Relaxed crystal structures

BaAc3Au4 (Pm), relaxed in r2SCAN+rVV10:
{"group": "Pm", "cell": {"a": 6.171, "b": 4.965, "c": 7.95, "beta": 91.84}, "sites": [["Ba", "1a", 0, 0, 0], ["Ac", "1a", 0.2064, 0, 0.4952], ["Ac", "1b", 0.4981, 0.5, 0.1253], ["Ac", "1b", 0.7095, 0.5, 0.6228], ["Au", "1a", 0.4987, 0, 0.8454], ["Au", "1a", 0.6899, 0, 0.3572], ["Au", "1b", 0.0035, 0.5, 0.2829], ["Au", "1b", 0.2139, 0.5, 0.7593]]}

BaAuGe (P63/mmc), relaxed in r2SCAN+rVV10:
{"group": "P6_3/mmc", "cell": {"a": 4.444, "c": 9.723}, "sites": [["Ba", "2a", 0, 0, 0], ["Au", "2c", "1/3", "2/3", 0.25], ["Ge", "2d", "1/3", "2/3", 0.75]]}

BaAcTe4 (P4mm), relaxed in r2SCAN+rVV10:
{"group": "P4mm", "cell": {"a": 4.625, "c": 9.946}, "sites": [["Ba", "1a", 0, 0, 0.287], ["Ac", "1b", 0.5, 0.5, 0.7169], ["Te", "2c", 0.5, 0, -0.0083], ["Te", "1b", 0.5, 0.5, 0.3811], ["Te", "1a", 0, 0, 0.643]]}

BaAuSi (P63/mmc), relaxed in r2SCAN+rVV10:
{"group": "P6_3/mmc", "cell": {"a": 4.318, "c": 9.938}, "sites": [["Ba", "2a", 0, 0, 0], ["Au", "2c", "1/3", "2/3", 0.25], ["Si", "2d", "1/3", "2/3", 0.75]]}

KBaAu4 (P6/mmm), relaxed in r2SCAN+rVV10:
{"group": "P6/mmm", "cell": {"a": 4.756, "c": 8.284}, "sites": [["Ba", "1a", 0, 0, 0], ["K", "1b", 0, 0, 0.5], ["Au", "4h", "1/3", "2/3", 0.2472]]}

Ba2AcAu3Si3 (P-6m2), relaxed in r2SCAN+rVV10:
{"group": "P-6m2", "cell": {"a": 4.349, "c": 14.394}, "sites": [["Ba", "2g", 0, 0, 0.1695], ["Ac", "1b", 0, 0, 0.5], ["Au", "1c", "1/3", "2/3", 0], ["Si", "1e", "2/3", "1/3", 0], ["Si", "2h", "1/3", "2/3", 0.3436], ["Au", "2i", "2/3", "1/3", 0.3425]]}

Ba2AcAu3Si3 (P-6m2), relaxed in r2SCAN:
{"group": "P-6m2", "cell": {"a": 4.365, "c": 14.504}, "sites": [["Ba", "2g", 0, 0, 0.1695], ["Ac", "1b", 0, 0, 0.5], ["Au", "1c", "1/3", "2/3", 0], ["Si", "1e", "2/3", "1/3", 0], ["Si", "2h", "1/3", "2/3", 0.3442], ["Au", "2i", "2/3", "1/3", 0.3426]]}

BaAuIn3 (I4mm), relaxed in r2SCAN+rVV10:
{"group": "I4mm", "cell": {"a": 4.757, "c": 12.06}, "sites": [["Ba", "2a", 0, 0, 0], ["Au", "2a", 0, 0, 0.618], ["In", "2a", 0, 0, 0.3918], ["In", "4b", 0, 0.5, 0.2421]]}

BaAuSb2 (P4/nmm), relaxed in r2SCAN+rVV10:
{"group": "P4/nmm", "origin": 2, "cell": {"a": 4.613, "c": 11.32}, "sites": [["Ba", "2c", 0.25, 0.25, 0.2472], ["Au", "2b", 0.75, 0.25, 0.5], ["Sb", "2a", 0.75, 0.25, 0], ["Sb", "2c", 0.25, 0.25, 0.6351]]}

Ba2AcAu3Si3 (P3m1), relaxed in r2SCAN+rVV10:
{"group": "P3m1", "cell": {"a": 4.354, "c": 14.368}, "sites": [["Ba", "1a", 0, 0, 0.1695], ["Ba", "1a", 0, 0, 0.8287], ["Ac", "1a", 0, 0, 0.4991], ["Au", "1b", "1/3", "2/3", -0.0007], ["Si", "1c", "2/3", "1/3", -0.0006], ["Si", "1b", "1/3", "2/3", 0.3443], ["Au", "1c", "2/3", "1/3", 0.3412], ["Au", "1b", "1/3", "2/3", 0.6569], ["Si", "1c", "2/3", "1/3", 0.654]]}

Ba2AcAu3Si3 (Amm2), relaxed in r2SCAN+rVV10:
{"group": "Amm2", "cell": {"a": 4.721, "b": 4.394, "c": 22.669}, "sites": [["Ac", "2a", 0, 0, 0.5], ["Ba", "2a", 0, 0, 0.1711], ["Ba", "2a", 0, 0, 0.8376], ["Si", "2b", 0.5, 0, 0.9506], ["Si", "2b", 0.5, 0, 0.0563], ["Si", "2b", 0.5, 0, 0.2838], ["Au", "2b", 0.5, 0, 0.6042], ["Au", "2b", 0.5, 0, 0.7315], ["Au", "2b", 0.5, 0, 0.3942]]}

Ba2AcAu3Si3 (P63/mmc), relaxed in r2SCAN+rVV10:
{"group": "P6_3/mmc", "cell": {"a": 4.36, "c": 28.649}, "sites": [["Ac", "2a", 0, 0, 0], ["Ba", "4e", 0, 0, 0.1649], ["Au", "2c", "1/3", "2/3", 0.25], ["Si", "2d", "1/3", "2/3", 0.75], ["Si", "4f", "1/3", "2/3", 0.0775], ["Au", "4f", "1/3", "2/3", 0.9211]]}
